Relaxed structures from a DFT study of a free-standing (111) film of 5 cation layers cut from polar orthorhombic (Pca21) HfO2; polar axis c, with 6 H2O taken up on each face per 45 Å² cell

They can include metastable forms, forms that only their symmetry keeps from distorting, and reference structures, such as a clean host or a free molecule. Many lattices were held, and may come from another functional. Learned potentials proposed many of the starting structures, and made any amorphous part.

A film (24 H, 20 Hf and 52 O atoms), relaxed in r2SCAN+rVV10:
96
Lattice="7.1084 0 0 3.5377 6.319 0 0 0 35" pbc="T T F"
H 0.67 0.285 7.013
O 7.18 0.279 7.764
O 3.181 0.634 8.132
H 3.523 5.645 8.109
H 2.444 1.225 8.354
H 3.961 1.173 8.353
H 6.217 1.424 8.594
H 4.127 3.828 8.84
O 3.401 4.429 9.046
H 6.4 5.11 9.008
O 5.547 1.903 9.135
H 2.257 3.36 9.098
H 5.862 2.854 9.201
H 7.793 3.231 9.218
O 1.514 2.697 9.296
H 0.851 0.315 9.446
H 8.498 5.8 9.444
O 6.473 4.319 9.567
O 1.017 0.174 10.393
O 8.682 5.798 10.389
O 3.66 2.606 10.881
Hf 3.476 4.749 11.208
Hf 1.854 1.791 11.441
Hf 5.235 1.409 11.498
O 6.914 2.521 11.477
Hf 7.089 4.605 11.594
O 3.364 0.307 12.065
O 8.963 3.818 12.114
O 5.131 4.503 12.257
O 6.41 0.005 12.517
O 1.576 1.509 13.418
O 4.69 2.032 13.376
O 7.169 4.582 13.734
Hf 3.443 0.489 14.256
Hf 5.333 3.712 14.367
O 3.354 4.452 14.389
Hf 7.086 0.257 14.496
Hf 8.76 3.384 14.482
O 6.896 2.285 15.036
O 5.378 5.771 15.067
O 5.138 0.079 15.207
O 2.885 2.037 15.515
O 8.188 4.023 16.326
O 5.1 3.481 16.382
O 7.163 0.241 16.673
Hf 6.969 2.459 17.199
O 3.348 0.121 17.333
Hf 8.873 5.694 17.332
Hf 5.178 5.363 17.421
Hf 3.54 2.256 17.495
O 5.384 1.424 18.033
O 3.31 4.273 17.999
O 1.565 2.067 18.155
O 6.416 4.02 18.464
O 4.588 6.003 19.276
O 8.652 5.473 19.359
O 3.598 2.24 19.64
Hf 1.757 1.363 20.247
Hf 3.392 4.461 20.198
O 6.882 2.096 20.273
Hf 5.181 1.033 20.41
Hf 7.062 4.217 20.429
O 6.818 6.249 20.87
O 8.899 3.398 20.983
O 5.105 4.036 21.13
O 9.935 6.01 21.487
O 4.525 1.666 22.241
O 1.564 1.128 22.282
O 7.161 4.287 22.599
Hf 3.318 0.079 22.998
Hf 8.641 2.958 23.322
Hf 5.273 3.367 23.275
O 3.226 4.061 23.28
Hf 10.558 6.233 23.488
O 6.772 1.954 23.695
O 5.289 5.421 23.841
O 8.543 6.077 24.153
O 2.79 1.573 24.446
H 8.405 5.277 24.751
H 3.543 2.052 24.885
O 8.195 3.76 25.203
O 4.902 3.017 25.275
H 7.321 3.52 25.542
O 3.525 6.053 25.69
H 4.368 3.666 25.755
H 2.532 0.687 25.927
H 6.349 0.166 26.226
H 4.368 6.193 26.189
H 5.152 1.753 26.46
H 2.063 3.424 26.559
O 2.366 0.361 26.839
O 5.283 0.959 27.032
H 4.398 0.568 27.107
H 2.291 1.211 27.316
O 2.648 3.081 27.277
H 2.601 3.726 27.987

A film (24 H, 20 Hf and 52 O atoms), relaxed in r2SCAN+rVV10:
96
Lattice="7.1084 0 0 3.5377 6.319 0 0 0 34.9" pbc="T T F"
H 0.458 0.302 6.999
H 4.722 0.016 7.328
O 6.803 0.169 7.566
O 3.902 0.13 7.833
H 3.373 5.606 8.079
H 4.027 1.005 8.236
H 6.194 1.413 8.628
H 4.19 3.876 8.827
H 6.554 5.023 8.922
O 3.445 4.451 9.037
H 2.284 3.29 9.073
O 5.566 1.933 9.18
H 5.922 2.874 9.235
O 1.533 2.665 9.296
H 7.832 3.235 9.252
H 0.92 0.35 9.429
H 8.454 5.856 9.456
O 6.52 4.3 9.566
O 1.074 0.181 10.366
O 8.697 5.816 10.394
O 3.678 2.62 10.884
Hf 3.498 4.763 11.192
Hf 1.877 1.809 11.442
Hf 5.261 1.426 11.501
O 6.943 2.536 11.49
Hf 7.118 4.624 11.598
O 3.386 0.325 12.071
O 8.991 3.838 12.114
O 5.154 4.517 12.242
O 6.455 0.026 12.505
O 1.603 1.53 13.423
O 4.717 2.049 13.38
O 7.191 4.599 13.733
Hf 3.465 0.509 14.259
Hf 5.356 3.731 14.366
O 3.379 4.471 14.387
Hf 7.113 0.277 14.493
Hf 8.785 3.403 14.482
O 6.921 2.304 15.038
O 5.402 5.79 15.064
O 5.164 0.094 15.202
O 2.911 2.058 15.516
O 8.213 4.04 16.327
O 5.125 3.501 16.382
O 7.188 0.258 16.672
Hf 6.994 2.479 17.201
O 3.374 0.138 17.324
Hf 8.899 5.712 17.329
Hf 5.204 5.381 17.423
Hf 3.562 2.272 17.494
O 5.407 1.442 18.034
O 3.334 4.29 18
O 1.589 2.081 18.156
O 6.441 4.038 18.468
O 4.617 6.02 19.278
O 8.671 5.493 19.356
O 3.619 2.253 19.639
Hf 3.415 4.472 20.189
Hf 1.778 1.381 20.258
O 6.903 2.112 20.279
Hf 5.198 1.05 20.402
Hf 7.087 4.238 20.438
O 6.84 6.265 20.888
O 8.924 3.418 20.975
O 5.126 4.043 21.128
O 9.964 6.027 21.472
O 4.549 1.678 22.24
O 1.584 1.156 22.293
O 7.192 4.304 22.611
Hf 3.353 0.103 23.031
Hf 5.289 3.376 23.261
O 3.242 4.085 23.285
Hf 8.663 2.979 23.359
Hf 10.592 6.261 23.444
O 6.781 1.975 23.711
O 5.306 5.425 23.79
O 8.597 6.113 24.184
O 2.768 1.581 24.453
H 8.476 5.309 24.782
H 3.46 1.972 25.02
O 8.211 3.784 25.236
O 4.945 3.13 25.298
H 7.271 3.727 25.463
H 4.423 3.855 25.666
O 3.718 6.097 25.67
H 4.629 6.249 25.976
H 6.648 0.333 26.228
H 5.41 1.985 26.367
H 8.477 2.77 26.72
O 5.659 1.261 27.009
O 2.97 0.117 27.136
H 4.816 0.792 27.164
H 2.404 0.904 27.352
O 1.329 2.198 27.518
H 7.504 1.953 27.604
H 6.436 5.858 27.901

A film (24 H, 20 Hf and 52 O atoms), relaxed in r2SCAN+rVV10:
96
Lattice="7.1084 0 0 3.5377 6.319 0 0 0 34.9" pbc="T T F"
H 0.611 0.289 6.979
O 7.196 0.295 7.784
H 3.535 5.66 8.129
O 3.217 0.645 8.162
H 2.461 1.223 8.349
H 3.98 1.201 8.403
H 6.231 1.439 8.61
H 4.151 3.85 8.855
H 6.425 5.129 9.026
H 2.276 3.373 9.113
O 3.421 4.446 9.061
O 5.567 1.922 9.155
H 5.884 2.873 9.22
H 7.812 3.25 9.237
O 1.532 2.713 9.313
H 0.885 0.329 9.462
H 8.518 5.817 9.462
O 6.493 4.337 9.585
O 1.034 0.191 10.411
O 8.703 5.814 10.407
O 3.681 2.623 10.898
Hf 3.496 4.766 11.225
Hf 5.256 1.426 11.516
Hf 1.874 1.808 11.458
O 6.934 2.538 11.496
Hf 7.109 4.622 11.613
O 3.384 0.324 12.082
O 8.984 3.834 12.133
O 5.151 4.52 12.274
O 6.429 0.022 12.536
O 1.595 1.524 13.435
O 4.71 2.048 13.394
O 7.188 4.597 13.753
Hf 3.462 0.504 14.272
Hf 5.352 3.728 14.386
O 3.373 4.467 14.408
Hf 7.106 0.272 14.515
Hf 8.779 3.398 14.499
O 6.916 2.299 15.055
O 5.398 5.787 15.085
O 5.157 0.094 15.224
O 2.904 2.051 15.531
O 8.208 4.035 16.344
O 5.119 3.496 16.401
O 7.182 0.253 16.692
Hf 6.989 2.474 17.22
O 3.368 0.133 17.347
Hf 8.892 5.707 17.348
Hf 5.199 5.376 17.442
Hf 3.557 2.266 17.511
O 3.328 4.284 18.018
O 5.402 1.437 18.052
O 1.584 2.076 18.173
O 6.437 4.033 18.485
O 4.612 6.014 19.296
O 8.666 5.488 19.374
O 3.614 2.247 19.657
Hf 3.411 4.466 20.207
Hf 1.774 1.375 20.275
O 6.898 2.107 20.296
Hf 5.193 1.046 20.42
Hf 7.083 4.233 20.455
O 6.835 6.26 20.907
O 8.919 3.413 20.993
O 5.122 4.037 21.145
O 9.96 6.021 21.489
O 1.58 1.15 22.311
O 4.546 1.672 22.259
O 7.189 4.299 22.628
Hf 3.349 0.097 23.05
Hf 5.286 3.371 23.279
O 3.239 4.079 23.302
Hf 8.659 2.973 23.376
Hf 10.587 6.255 23.46
O 6.777 1.969 23.728
O 5.302 5.419 23.808
O 8.594 6.106 24.202
O 2.764 1.574 24.471
H 8.473 5.303 24.801
H 3.456 1.967 25.038
O 4.942 3.124 25.316
O 8.211 3.776 25.255
H 7.272 3.721 25.486
H 4.419 3.849 25.684
O 3.713 6.092 25.685
H 4.624 6.251 25.984
H 6.644 0.332 26.244
H 5.414 1.981 26.386
H 8.486 2.746 26.73
O 5.666 1.257 27.027
O 3.009 0.1 27.158
H 4.823 0.786 27.183
H 2.43 0.879 27.368
O 1.342 2.169 27.523
H 7.517 1.929 27.617
H 6.47 5.837 27.921
